Relaxed structures from a DFT study of Al substituting for Ni at the (101) twin boundary in MnP-type NiSi

They can include metastable forms and reference structures, such as a clean host or a free molecule. Learned potentials proposed many of the starting structures, and made any amorphous part.

A slab (1 Al, 111 Ni and 112 Si atoms), relaxed in r2SCAN with the first 40 atoms held:
224
Lattice="6.6893 7.5588 0 -6.6893 7.5588 0 0 0 38.27" pbc="T T F"
Ni -0.835 4.032 16.086
Ni -0.835 11.591 16.086
Ni 2.51 3.987 16.232
Si -2.513 5.596 16.167
Si 0.843 5.596 16.166
Si 4.176 5.596 16.167
Ni 2.51 11.546 16.232
Si 0.843 13.155 16.166
Ni -5.717 7.916 16.297
Ni -2.641 7.917 16.297
Ni 0.972 7.916 16.297
Ni 4.048 7.916 16.297
Ni -2.233 2.606 17.647
Ni 0.563 2.605 17.648
Ni -2.233 10.165 17.647
Ni 0.563 10.163 17.648
Si -0.835 8.24 17.679
Si 5.854 8.24 17.679
Si -4.179 8.942 17.774
Si 2.51 8.942 17.774
Si -4.178 5.164 18.203
Si 2.511 5.164 18.203
Si -0.835 4.461 18.295
Ni -2.232 6.383 18.331
Ni 0.562 6.382 18.329
Ni 4.457 6.383 18.331
Si -0.835 12.02 18.295
Ni 0.562 13.941 18.329
Ni -2.638 4.144 19.686
Ni 0.971 4.143 19.681
Ni -2.638 11.704 19.686
Ni 0.971 11.702 19.681
Si 0.845 1.825 19.814
Ni -4.18 7.777 19.752
Ni 2.509 7.777 19.752
Si -2.514 9.383 19.81
Si 0.845 9.383 19.814
Si 4.175 9.383 19.81
Ni -0.833 7.823 19.89
Ni 5.856 7.823 19.89
Ni -0.836 3.483 6.493
Ni 2.509 3.481 6.497
Si -4.18 5.721 6.549
Si 2.511 5.721 6.549
Ni -5.849 7.28 6.548
Ni -2.512 7.28 6.549
Ni 0.841 7.28 6.548
Ni 4.179 7.28 6.549
Ni -0.836 11.041 6.493
Ni 2.509 11.039 6.497
Si -0.836 5.726 6.551
Si -0.835 13.283 6.551
Si -0.836 1.274 7.085
Si -4.181 8.833 7.095
Si -0.836 8.832 7.086
Si 2.51 8.833 7.095
Si -2.506 3.148 7.88
Si 0.835 3.148 7.88
Si -2.506 10.707 7.88
Si 0.835 10.706 7.88
Si -2.507 6.268 8.539
Si 0.837 6.268 8.539
Si 4.183 6.268 8.539
Si 0.836 13.827 8.539
Ni -0.835 4.717 8.749
Ni 2.51 4.717 8.748
Ni -0.835 12.275 8.749
Ni 2.509 12.276 8.748
Ni 0.831 0.975 8.789
Ni -2.503 8.534 8.788
Ni 0.832 8.533 8.789
Ni 4.187 8.534 8.788
Ni -4.18 6.922 10.15
Ni 2.509 6.922 10.15
Ni -2.508 3.211 10.178
Ni 0.836 3.211 10.178
Ni -0.835 6.92 10.156
Ni 5.854 6.92 10.156
Ni -2.508 10.77 10.178
Ni 0.836 10.77 10.178
Si -0.837 1.619 10.32
Si -4.181 9.183 10.303
Si -0.837 9.178 10.32
Si 2.508 9.183 10.303
Si -0.834 4.714 10.988
Si 2.511 4.719 10.983
Si -0.834 12.273 10.988
Si 2.511 12.278 10.983
Si -5.854 6.638 11.705
Si -2.505 6.638 11.705
Si 0.835 6.638 11.704
Si 4.184 6.638 11.705
Si 0.837 2.176 12.283
Si -2.505 9.734 12.283
Si 0.837 9.735 12.283
Si 4.184 9.734 12.283
Ni -4.18 8.158 12.445
Ni 2.51 8.158 12.445
Ni -0.834 8.156 12.487
Ni 5.856 8.156 12.488
Ni -2.512 4.431 12.551
Ni 0.845 4.431 12.551
Ni -2.512 11.989 12.551
Ni 0.845 11.99 12.551
Ni -0.836 2.787 13.849
Ni -0.836 10.346 13.848
Ni -4.18 10.383 13.854
Ni 2.509 10.383 13.854
Ni -5.858 6.643 13.976
Ni -2.504 6.643 13.975
Ni 0.832 6.643 13.975
Ni 4.186 6.643 13.975
Si -0.836 5.077 14.112
Si -0.836 12.636 14.112
Si -4.18 5.074 14.173
Si 2.51 5.074 14.173
Si -4.18 8.181 14.673
Si 2.51 8.181 14.674
Si -0.835 8.145 14.798
Si 5.854 8.145 14.798
Si 0.835 2.522 15.405
Si -2.506 10.081 15.405
Si 0.835 10.081 15.405
Si 4.183 10.08 15.405
Si -2.506 6.311 20.572
Si 0.834 6.307 20.569
Si 4.186 6.309 20.572
Si 0.833 13.866 20.57
Si -0.834 4.374 21.176
Si -0.834 11.929 21.179
Si 2.509 4.407 21.302
Si 2.509 11.969 21.304
Si -4.182 8.864 21.809
Si 2.512 8.861 21.806
Si -0.838 1.304 21.867
Si -0.834 8.864 21.869
Ni -2.503 2.868 22.009
Ni 0.829 2.871 22.005
Ni -2.506 10.426 22.009
Ni 0.835 10.429 22.003
Ni -4.185 6.614 22.126
Ni -0.833 6.577 22.127
Ni 2.507 6.61 22.123
Ni -0.833 14.135 22.129
Ni -5.85 8.217 23.442
Ni -2.514 8.216 23.439
Ni 0.854 8.214 23.44
Ni 4.171 8.215 23.437
Ni -0.832 4.374 23.486
Ni 2.501 4.375 23.532
Ni -0.827 11.933 23.488
Ni 2.508 11.938 23.535
Si 4.182 5.947 23.666
Si -2.505 5.952 23.668
Si 0.836 5.962 23.692
Si 0.837 13.524 23.698
Si -2.513 2.857 24.275
Si 0.827 2.859 24.274
Si -2.501 10.42 24.274
Si 0.842 10.417 24.268
Si -4.19 8.492 25.009
Si -0.822 8.496 24.989
Si 2.506 8.495 25.024
Si 5.855 8.497 25
Si -0.838 5.399 25.623
Si -0.821 12.957 25.63
Si -4.195 5.413 25.665
Si 2.506 5.41 25.654
Ni -0.849 3.144 25.842
Ni 2.508 3.15 25.831
Ni -5.86 6.984 25.848
Ni -2.505 6.991 25.765
Ni 0.832 6.986 25.834
Ni 4.187 6.986 25.754
Ni -0.819 10.703 25.831
Ni 2.502 10.715 25.851
Ni -2.503 4.753 27.202
Ni 0.815 4.79 27.198
Ni -2.464 12.293 27.175
Ni 0.816 12.349 27.249
Ni -4.195 8.454 27.275
Ni -0.803 8.489 27.255
Ni 2.492 8.479 27.296
Ni 5.846 8.478 27.264
Si 0.84 2.5 27.388
Si -2.524 10.044 27.401
Si 0.864 10.079 27.434
Si 4.156 10.067 27.445
Si -2.468 6.95 27.991
Si 4.196 6.93 27.974
Si -5.851 6.982 28.207
Si 0.816 6.982 28.188
Si 2.517 5.044 28.723
Si -4.173 5.059 28.795
Si -0.835 5.055 28.803
Si -0.856 12.605 28.888
Si -0.85 2.004 29.303
Si -0.851 9.576 29.272
Ni 0.857 3.503 29.434
Si -4.205 9.496 29.368
Si 2.542 9.488 29.468
Ni -2.593 11.098 29.526
Ni 0.872 11.071 29.511
Ni -2.513 3.584 29.596
Ni 2.697 7.178 29.607
Ni 5.676 7.249 29.639
Ni -3.901 7.219 29.687
Ni -1.076 7.299 29.748
Si 4.322 5.787 30.901
Ni -0.382 5.035 31.001
Ni 2.165 5.109 30.957
Si -2.479 5.745 30.985
Si -5.828 7.088 31.002
Ni 2.098 12.703 31.024
Si 0.818 6.99 31.065
Si -2.331 9.13 31.185
Ni -0.089 9.14 31.342
Si 4.323 9.442 31.322
Al -0.808 11.477 31.345
Ni -0.219 1.499 31.355
Ni -4.499 8.908 31.503
Ni 2.311 8.622 31.569
Si 1.073 3.29 31.769
Si 1.588 10.673 31.825

A slab (112 Ni and 112 Si atoms), relaxed in r2SCAN with the first 40 atoms held:
224
Lattice="6.6893 7.5588 0 -6.6893 7.5588 0 0 0 38.27" pbc="T T F"
Ni -0.835 4.032 16.086
Ni -0.835 11.591 16.086
Ni 2.51 3.987 16.232
Si -2.513 5.596 16.167
Si 0.843 5.596 16.166
Si 4.176 5.596 16.167
Ni 2.51 11.546 16.232
Si 0.843 13.155 16.166
Ni -5.717 7.916 16.297
Ni -2.641 7.917 16.297
Ni 0.972 7.916 16.297
Ni 4.048 7.916 16.297
Ni -2.233 2.606 17.647
Ni 0.563 2.605 17.648
Ni -2.233 10.165 17.647
Ni 0.563 10.163 17.648
Si -0.835 8.24 17.679
Si 5.854 8.24 17.679
Si -4.179 8.942 17.774
Si 2.51 8.942 17.774
Si -4.178 5.164 18.203
Si 2.511 5.164 18.203
Si -0.835 4.461 18.295
Ni -2.232 6.383 18.331
Ni 0.562 6.382 18.329
Ni 4.457 6.383 18.331
Si -0.835 12.02 18.295
Ni 0.562 13.941 18.329
Ni -2.638 4.144 19.686
Ni 0.971 4.143 19.681
Ni -2.638 11.704 19.686
Ni 0.971 11.702 19.681
Si 0.845 1.825 19.814
Ni -4.18 7.777 19.752
Ni 2.509 7.777 19.752
Si -2.514 9.383 19.81
Si 0.845 9.383 19.814
Si 4.175 9.383 19.81
Ni -0.833 7.823 19.89
Ni 5.856 7.823 19.89
Ni -0.835 3.483 6.493
Ni 2.509 3.481 6.497
Si -4.18 5.721 6.549
Si 2.51 5.721 6.549
Ni -5.849 7.28 6.548
Ni -2.511 7.28 6.549
Ni 0.841 7.28 6.548
Ni 4.179 7.28 6.549
Ni -0.835 11.041 6.493
Ni 2.509 11.04 6.497
Si -0.835 5.726 6.551
Si -0.835 13.284 6.551
Si -0.836 1.274 7.085
Si -4.181 8.833 7.094
Si -0.835 8.833 7.085
Si 2.509 8.833 7.094
Si -2.506 3.149 7.88
Si 0.835 3.148 7.88
Si -2.506 10.707 7.88
Si 0.835 10.707 7.88
Si -2.506 6.268 8.539
Si 0.837 6.269 8.538
Si 4.183 6.268 8.539
Si 0.837 13.827 8.539
Ni -0.835 4.717 8.749
Ni 2.51 4.717 8.748
Ni -0.835 12.276 8.748
Ni 2.51 12.276 8.748
Ni 0.831 0.975 8.788
Ni -2.502 8.534 8.788
Ni 0.832 8.534 8.788
Ni 4.187 8.534 8.788
Ni -4.18 6.922 10.15
Ni 2.509 6.923 10.15
Ni -2.508 3.211 10.178
Ni 0.836 3.211 10.178
Ni -0.835 6.92 10.156
Ni 5.854 6.92 10.156
Ni -2.508 10.77 10.178
Ni 0.836 10.77 10.178
Si -0.837 1.619 10.32
Si -4.181 9.184 10.303
Si -0.837 9.178 10.32
Si 2.508 9.184 10.303
Si -0.834 4.714 10.988
Si 2.511 4.72 10.983
Si -0.834 12.273 10.988
Si 2.511 12.279 10.983
Si -5.854 6.638 11.704
Si -2.505 6.639 11.705
Si 0.835 6.638 11.704
Si 4.184 6.638 11.705
Si 0.837 2.176 12.283
Si -2.505 9.734 12.283
Si 0.837 9.735 12.283
Si 4.184 9.734 12.283
Ni -4.179 8.158 12.445
Ni 2.51 8.158 12.445
Ni -0.834 8.156 12.487
Ni 5.856 8.156 12.487
Ni -2.512 4.431 12.55
Ni 0.845 4.431 12.551
Ni -2.512 11.99 12.55
Ni 0.845 11.99 12.551
Ni -0.836 2.787 13.849
Ni -0.836 10.346 13.848
Ni -4.18 10.383 13.854
Ni 2.509 10.383 13.854
Ni -5.858 6.644 13.975
Ni -2.504 6.643 13.975
Ni 0.832 6.643 13.975
Ni 4.186 6.643 13.975
Si -0.836 5.078 14.112
Si -0.835 12.636 14.112
Si -4.18 5.075 14.173
Si 2.51 5.075 14.173
Si -4.18 8.181 14.673
Si 2.51 8.181 14.673
Si -0.835 8.146 14.798
Si 5.854 8.146 14.798
Si 0.835 2.522 15.406
Si -2.506 10.081 15.405
Si 0.835 10.081 15.405
Si 4.183 10.081 15.405
Si -2.506 6.31 20.572
Si 0.834 6.309 20.569
Si 4.185 6.31 20.571
Si 0.834 13.866 20.569
Si -0.834 4.372 21.176
Si -0.833 11.93 21.176
Si 2.51 4.409 21.302
Si 2.507 11.966 21.304
Si -4.18 8.862 21.81
Si 2.509 8.863 21.809
Si -0.836 1.306 21.868
Si -0.834 8.86 21.871
Ni -2.505 2.87 22.008
Ni 0.833 2.871 22.003
Ni -2.504 10.425 22.008
Ni 0.831 10.426 22.008
Ni -4.185 6.611 22.126
Ni -0.833 6.573 22.128
Ni 2.507 6.612 22.123
Ni -0.834 14.135 22.124
Ni -5.848 8.216 23.438
Ni -2.513 8.214 23.44
Ni 0.849 8.216 23.449
Ni 4.176 8.218 23.435
Ni -0.829 4.376 23.486
Ni 2.508 4.378 23.53
Ni -0.831 11.93 23.483
Ni 2.502 11.937 23.535
Si -2.509 5.948 23.67
Si 0.841 5.962 23.692
Si 4.186 5.952 23.668
Si 0.832 13.523 23.694
Si -2.51 2.861 24.277
Si 0.835 2.858 24.272
Si -2.503 10.415 24.274
Si 0.835 10.418 24.278
Si -0.83 0.944 25.003
Si -4.192 8.489 25.011
Si -0.831 8.492 25.012
Si 2.515 8.495 25.023
Si -0.833 5.407 25.618
Si -0.83 12.951 25.614
Si -4.205 5.408 25.667
Si 2.519 5.41 25.656
Ni -0.835 3.149 25.838
Ni 2.511 3.148 25.835
Ni -5.873 6.982 25.843
Ni -2.514 6.985 25.761
Ni 0.84 6.993 25.827
Ni 4.199 6.987 25.77
Ni -0.835 10.695 25.842
Ni 2.503 10.711 25.848
Ni -2.493 4.743 27.177
Ni 0.823 4.797 27.183
Ni -2.456 12.318 27.187
Ni 0.783 12.354 27.223
Ni -0.82 0.941 27.273
Ni -4.205 8.453 27.272
Ni -0.823 8.495 27.285
Ni 2.502 8.48 27.289
Si 0.858 2.514 27.405
Si -2.531 10.05 27.42
Si 0.845 10.067 27.424
Si 4.169 10.065 27.446
Si -2.487 6.934 27.989
Si 4.213 6.949 27.997
Si -5.898 6.975 28.211
Si 0.832 7 28.18
Si -4.173 5.053 28.745
Si 2.497 5.101 28.714
Si -0.825 5.043 28.787
Si -0.826 12.609 28.934
Si -0.835 2.035 29.332
Ni 0.896 3.52 29.437
Si -4.158 9.48 29.401
Si 2.54 9.508 29.446
Si -0.883 9.603 29.378
Ni 0.922 11.081 29.424
Ni -2.639 11.158 29.462
Ni -2.521 3.594 29.587
Ni -3.995 7.201 29.609
Ni 2.72 7.217 29.634
Ni -1.021 7.252 29.653
Ni 5.64 7.275 29.692
Si 4.308 5.733 30.879
Si -2.515 5.814 30.896
Ni -0.409 5.053 30.987
Ni 2.127 5.153 30.957
Si -5.82 7.119 31.025
Ni 2.044 12.713 30.983
Si 0.799 7.035 31.056
Ni -0.835 11.565 31.053
Si 4.285 9.384 31.306
Ni -0.234 1.496 31.394
Ni -0.275 9.054 31.416
Si -2.393 9.845 31.442
Ni 2.192 8.761 31.549
Ni -4.457 8.946 31.516
Si 1.066 3.291 31.756
Si 1.227 10.734 31.756

A slab (1 Al, 111 Ni and 112 Si atoms), relaxed in r2SCAN with the first 40 atoms held:
224
Lattice="6.6893 7.5588 0 -6.6893 7.5588 0 0 0 38.27" pbc="T T F"
Ni -0.835 4.032 16.086
Ni -0.835 11.591 16.086
Ni 2.51 3.987 16.232
Si -2.513 5.596 16.167
Si 0.843 5.596 16.166
Si 4.176 5.596 16.167
Ni 2.51 11.546 16.232
Si 0.843 13.155 16.166
Ni -5.717 7.916 16.297
Ni -2.641 7.917 16.297
Ni 0.972 7.916 16.297
Ni 4.048 7.916 16.297
Ni -2.233 2.606 17.647
Ni 0.563 2.605 17.648
Ni -2.233 10.165 17.647
Ni 0.563 10.163 17.648
Si -0.835 8.24 17.679
Si 5.854 8.24 17.679
Si -4.179 8.942 17.774
Si 2.51 8.942 17.774
Si -4.178 5.164 18.203
Si 2.511 5.164 18.203
Si -0.835 4.461 18.295
Ni -2.232 6.383 18.331
Ni 0.562 6.382 18.329
Ni 4.457 6.383 18.331
Si -0.835 12.02 18.295
Ni 0.562 13.941 18.329
Ni -2.638 4.144 19.686
Ni 0.971 4.143 19.681
Ni -2.638 11.704 19.686
Ni 0.971 11.702 19.681
Si 0.845 1.825 19.814
Ni -4.18 7.777 19.752
Ni 2.509 7.777 19.752
Si -2.514 9.383 19.81
Si 0.845 9.383 19.814
Si 4.175 9.383 19.81
Ni -0.833 7.823 19.89
Ni 5.856 7.823 19.89
Al 4.176 9.551 5.438
Ni -0.92 3.435 6.481
Ni 2.527 3.527 6.49
Si -4.135 5.662 6.529
Si -0.877 5.657 6.524
Ni 4.177 7.344 6.486
Ni 2.594 10.998 6.487
Ni -0.855 11.091 6.488
Si 2.458 5.771 6.561
Ni -5.717 7.27 6.571
Ni -2.503 7.255 6.562
Ni 0.7 7.269 6.569
Si -0.788 13.335 6.562
Si -0.775 1.198 7.116
Si 2.444 8.76 7.118
Si -4.115 8.883 7.061
Si -0.898 8.888 7.053
Si 0.828 3.178 7.848
Si 0.842 10.742 7.848
Si -2.507 10.734 7.891
Si -2.506 3.16 7.981
Si 0.81 6.256 8.549
Si 4.181 6.275 8.5
Si 0.863 13.815 8.55
Si -2.504 6.258 8.55
Ni 2.508 4.732 8.742
Ni -0.835 12.292 8.744
Ni -0.838 4.692 8.762
Ni -5.814 8.542 8.767
Ni -2.501 8.535 8.789
Ni 0.789 8.544 8.765
Ni 4.184 8.53 8.799
Ni 2.516 12.254 8.761
Ni -4.176 6.911 10.149
Ni 2.503 6.92 10.138
Ni 5.858 6.917 10.144
Ni -2.509 3.194 10.218
Ni 0.846 3.201 10.159
Ni -0.839 6.909 10.156
Ni -2.508 10.774 10.181
Ni 0.825 10.762 10.158
Si -0.818 1.611 10.313
Si -4.17 9.178 10.31
Si -0.846 9.174 10.326
Si 2.489 9.176 10.298
Si -0.825 4.705 11.001
Si 2.51 4.72 10.979
Si -0.834 12.273 10.984
Si 2.502 12.271 10.996
Si -5.856 6.632 11.707
Si -2.505 6.63 11.713
Si 0.837 6.631 11.707
Si 4.183 6.64 11.697
Si 0.841 2.174 12.277
Si -2.506 9.734 12.289
Si 0.832 9.735 12.278
Si 4.184 9.717 12.301
Ni -4.179 8.15 12.446
Ni 2.503 8.153 12.443
Ni -0.834 8.15 12.488
Ni 5.862 8.152 12.485
Ni -2.513 11.992 12.548
Ni -2.511 4.419 12.552
Ni 0.852 4.427 12.553
Ni 0.838 11.986 12.553
Ni -0.831 2.785 13.849
Ni -0.836 10.347 13.85
Ni -4.181 10.383 13.855
Ni 2.504 10.381 13.854
Ni -5.858 6.644 13.977
Ni -2.503 6.641 13.977
Ni 0.831 6.644 13.977
Ni 4.185 6.643 13.97
Si -0.834 5.075 14.111
Si -0.838 12.638 14.113
Si -4.181 5.073 14.172
Si 2.511 5.075 14.175
Si -4.179 8.181 14.674
Si 2.509 8.181 14.673
Si -0.835 8.145 14.799
Si 5.854 8.145 14.797
Si 0.836 2.522 15.407
Si -2.506 10.081 15.404
Si 0.833 10.081 15.406
Si 4.183 10.081 15.403
Si -2.506 6.311 20.571
Si 0.832 6.307 20.57
Si 4.185 6.311 20.574
Si 0.836 13.866 20.568
Si -0.835 4.375 21.178
Si -0.832 11.93 21.178
Si 2.507 4.408 21.304
Si 2.509 11.967 21.304
Si -4.18 8.865 21.809
Si 2.51 8.862 21.811
Si -0.833 1.305 21.864
Si -0.837 8.868 21.865
Ni -2.502 2.868 22.008
Ni 0.829 2.872 22.003
Ni -2.504 10.431 22.011
Ni 0.834 10.43 22.005
Ni -4.183 6.613 22.124
Ni -0.837 6.579 22.129
Ni 2.504 6.613 22.125
Ni -0.827 14.133 22.127
Ni -5.846 8.218 23.438
Ni -2.511 8.222 23.439
Ni 0.834 8.222 23.44
Ni 4.189 8.212 23.432
Ni -0.834 4.379 23.492
Ni 2.5 4.383 23.534
Ni -0.822 11.934 23.49
Ni 2.51 11.933 23.534
Si 4.188 5.944 23.659
Si -2.508 5.957 23.673
Si 0.831 5.97 23.694
Si 0.843 13.523 23.696
Si -2.499 2.852 24.272
Si 0.828 2.863 24.271
Si -2.507 10.427 24.278
Si 0.839 10.421 24.278
Si -0.819 0.936 25.015
Si -4.188 8.514 24.998
Si -0.834 8.5 25.014
Si 2.506 8.502 24.982
Si -0.839 5.41 25.632
Si -0.819 12.964 25.637
Si -4.181 5.402 25.652
Si 2.49 5.42 25.657
Ni 4.188 6.993 25.737
Ni -0.84 3.151 25.845
Ni 2.497 3.163 25.835
Ni -5.842 6.985 25.837
Ni -2.519 7.001 25.766
Ni 0.82 6.991 25.835
Ni -0.833 10.711 25.843
Ni 2.529 10.703 25.847
Ni 4.177 4.742 27.17
Ni -2.496 4.756 27.2
Ni 0.81 4.791 27.236
Ni 2.515 8.477 27.224
Ni 0.855 12.344 27.23
Ni -0.793 0.919 27.295
Ni -4.201 8.486 27.258
Ni -0.837 8.481 27.294
Si 0.824 2.525 27.419
Si -2.506 10.067 27.439
Si 0.825 10.06 27.403
Si 4.24 10.066 27.464
Si 4.186 6.93 27.944
Si -2.526 6.938 27.993
Si -5.825 6.978 28.19
Si 0.805 6.999 28.181
Si -4.154 5.044 28.831
Si -0.853 5.056 28.833
Si 2.519 5.066 28.781
Si -0.862 12.59 28.775
Si 2.571 9.571 29.216
Si -4.177 9.551 29.288
Si -0.851 9.542 29.412
Si -0.819 1.937 29.53
Ni 0.82 3.502 29.51
Ni 0.845 11.06 29.463
Ni 2.684 7.294 29.57
Ni 5.66 7.252 29.611
Ni -2.53 11.088 29.594
Ni -2.478 3.563 29.662
Ni -3.928 7.244 29.731
Ni -1.115 7.242 29.712
Ni -0.374 5.148 31.036
Ni 2.148 5.215 30.963
Si -2.523 5.706 30.988
Si -5.86 6.97 31.032
Si 0.864 7.124 31.039
Ni 2.042 12.579 31.034
Ni -0.513 12.701 30.968
Si 4.148 8.58 31.144
Si 4.178 6.123 31.229
Si -2.678 8.945 31.171
Ni 1.929 9.187 31.23
Ni -4.945 9.019 31.28
Ni -0.484 8.9 31.526
Si 0.988 3.475 31.811
Si 0.517 10.883 31.783

A slab (1 Al, 111 Ni and 112 Si atoms), relaxed in r2SCAN with the first 40 atoms held:
224
Lattice="6.6893 7.5588 0 -6.6893 7.5588 0 0 0 38.27" pbc="T T F"
Ni -0.835 4.032 16.086
Ni -0.835 11.591 16.086
Ni 2.51 3.987 16.232
Si -2.513 5.596 16.167
Si 0.843 5.596 16.166
Si 4.176 5.596 16.167
Ni 2.51 11.546 16.232
Si 0.843 13.155 16.166
Ni -5.717 7.916 16.297
Ni -2.641 7.917 16.297
Ni 0.972 7.916 16.297
Ni 4.048 7.916 16.297
Ni -2.233 2.606 17.647
Ni 0.563 2.605 17.648
Ni -2.233 10.165 17.647
Ni 0.563 10.163 17.648
Si -0.835 8.24 17.679
Si 5.854 8.24 17.679
Si -4.179 8.942 17.774
Si 2.51 8.942 17.774
Si -4.178 5.164 18.203
Si 2.511 5.164 18.203
Si -0.835 4.461 18.295
Ni -2.232 6.383 18.331
Ni 0.562 6.382 18.329
Ni 4.457 6.383 18.331
Si -0.835 12.02 18.295
Ni 0.562 13.941 18.329
Ni -2.638 4.144 19.686
Ni 0.971 4.143 19.681
Ni -2.638 11.704 19.686
Ni 0.971 11.702 19.681
Si 0.845 1.825 19.814
Ni -4.18 7.777 19.752
Ni 2.509 7.777 19.752
Si -2.514 9.383 19.81
Si 0.845 9.383 19.814
Si 4.175 9.383 19.81
Ni -0.833 7.823 19.89
Ni 5.856 7.823 19.89
Ni -0.836 3.482 6.493
Ni 2.509 3.48 6.497
Si -4.18 5.721 6.549
Si 2.51 5.721 6.549
Ni -5.849 7.279 6.548
Ni -2.511 7.28 6.549
Ni 0.841 7.279 6.548
Ni 4.179 7.279 6.549
Ni -0.835 11.041 6.493
Ni 2.509 11.039 6.497
Si -0.835 5.725 6.551
Si -0.835 13.283 6.551
Si -0.835 1.273 7.086
Si -4.181 8.832 7.094
Si -0.836 8.832 7.086
Si 2.509 8.832 7.095
Si -2.506 3.148 7.88
Si 0.835 3.147 7.88
Si -2.506 10.707 7.88
Si 0.835 10.706 7.88
Si -2.506 6.268 8.539
Si 0.837 6.268 8.539
Si 4.183 6.268 8.539
Si 0.837 13.827 8.539
Ni -0.835 4.716 8.749
Ni 2.51 4.717 8.748
Ni -0.835 12.275 8.749
Ni 2.51 12.276 8.748
Ni 0.831 0.974 8.788
Ni -2.503 8.533 8.788
Ni 0.832 8.533 8.789
Ni 4.187 8.533 8.788
Ni -4.18 6.922 10.15
Ni 2.509 6.922 10.15
Ni -2.508 3.211 10.178
Ni 0.836 3.211 10.178
Ni -0.835 6.919 10.156
Ni 5.854 6.919 10.156
Ni -2.508 10.77 10.178
Ni 0.836 10.77 10.178
Si -0.837 1.619 10.32
Si -4.181 9.183 10.303
Si -0.837 9.178 10.32
Si 2.508 9.183 10.303
Si -0.834 4.713 10.988
Si 2.511 4.719 10.983
Si -0.834 12.272 10.988
Si 2.511 12.278 10.983
Si -5.854 6.637 11.704
Si -2.505 6.638 11.705
Si 0.835 6.638 11.704
Si 4.184 6.638 11.705
Si 0.837 2.176 12.283
Si -2.505 9.734 12.283
Si 0.837 9.735 12.283
Si 4.184 9.734 12.283
Ni -4.18 8.158 12.445
Ni 2.51 8.157 12.445
Ni -0.834 8.156 12.488
Ni 5.856 8.156 12.488
Ni -2.512 4.43 12.551
Ni 0.845 4.431 12.551
Ni -2.512 11.989 12.551
Ni 0.845 11.99 12.551
Ni -0.836 2.787 13.848
Ni -0.836 10.346 13.848
Ni -4.18 10.383 13.854
Ni 2.509 10.383 13.854
Ni -5.858 6.643 13.975
Ni -2.504 6.643 13.975
Ni 0.832 6.643 13.975
Ni 4.186 6.643 13.975
Si -0.836 5.077 14.112
Si -0.836 12.636 14.112
Si -4.18 5.074 14.173
Si 2.51 5.074 14.173
Si -4.18 8.181 14.673
Si 2.51 8.181 14.674
Si -0.835 8.145 14.798
Si 5.854 8.145 14.798
Si 0.834 2.522 15.405
Si -2.506 10.081 15.405
Si 0.834 10.081 15.405
Si 4.183 10.08 15.405
Si -2.503 6.31 20.57
Si 0.833 6.307 20.57
Si 4.184 6.311 20.573
Si 0.834 13.867 20.57
Si -0.834 4.372 21.178
Si -0.834 11.932 21.179
Si 2.509 4.408 21.306
Si 2.509 11.968 21.302
Si -4.176 8.864 21.807
Si 2.506 8.863 21.808
Si -0.836 1.305 21.869
Si -0.835 8.864 21.867
Ni -2.505 2.868 22.006
Ni 0.832 2.87 22.005
Ni -2.502 10.429 22.012
Ni 0.832 10.43 22.007
Ni -4.179 6.614 22.119
Ni -0.834 6.577 22.128
Ni 2.503 6.613 22.126
Ni -0.834 14.137 22.128
Ni -5.834 8.216 23.436
Ni -2.508 8.218 23.44
Ni 0.84 8.218 23.446
Ni 4.165 8.215 23.433
Ni -0.834 4.376 23.488
Ni 2.505 4.379 23.538
Ni -0.827 11.934 23.492
Ni 2.509 11.933 23.53
Si -2.507 5.954 23.672
Si 0.83 5.965 23.696
Si 4.185 5.952 23.671
Si 0.844 13.523 23.687
Si -2.509 2.856 24.273
Si 0.839 2.861 24.271
Si -2.505 10.422 24.279
Si 0.83 10.419 24.276
Si -4.178 8.505 25.013
Si -0.831 8.496 25.015
Si 2.501 8.491 25.017
Si 5.861 8.491 24.974
Si -4.184 5.405 25.645
Si -0.833 5.399 25.633
Si -0.824 12.965 25.624
Si 2.5 5.417 25.655
Ni -0.831 3.144 25.823
Ni 2.513 3.155 25.843
Ni -5.841 6.992 25.829
Ni -2.51 6.993 25.777
Ni 0.825 6.986 25.84
Ni 4.187 6.989 25.765
Ni -0.84 10.707 25.846
Ni 2.498 10.702 25.845
Ni 4.194 4.739 27.18
Ni -2.499 4.757 27.191
Ni 0.825 4.771 27.215
Ni 5.866 8.453 27.227
Ni 0.826 12.36 27.205
Ni -4.178 8.488 27.287
Ni -0.833 8.484 27.29
Ni 2.498 8.462 27.285
Si 0.843 2.494 27.412
Si 4.16 10.05 27.389
Si 0.84 10.055 27.415
Si -2.503 10.067 27.482
Si -2.511 6.948 28.005
Si 4.205 6.928 28.002
Si -5.814 6.998 28.189
Si 0.806 6.976 28.184
Si 2.515 5.009 28.753
Si -4.182 5.075 28.764
Si -0.821 5.055 28.81
Si -0.847 12.6 28.782
Si -0.924 1.969 29.215
Si -4.178 9.522 29.403
Si -0.835 9.532 29.414
Si 2.535 9.512 29.434
Ni 0.834 11.072 29.405
Ni 0.812 3.45 29.498
Ni -2.513 3.6 29.481
Ni 2.673 7.216 29.595
Ni -2.501 11.113 29.633
Ni -1.091 7.215 29.724
Ni 5.722 7.255 29.669
Ni -3.879 7.212 29.795
Ni 2.193 5.161 30.95
Si 4.256 5.881 30.917
Ni -0.335 5.03 31.037
Si 0.822 6.996 31.036
Ni 2.242 12.445 31.001
Ni -0.378 12.581 30.994
Si -2.423 5.709 31.119
Si -5.795 6.867 31.057
Si -2.607 8.936 31.218
Ni 2.041 8.829 31.503
Ni -4.844 8.869 31.502
Ni -0.417 8.864 31.515
Al -0.616 1.58 31.619
Si 3.678 10.367 31.558
Si 0.849 10.714 31.707
Si 1.197 3.416 31.823
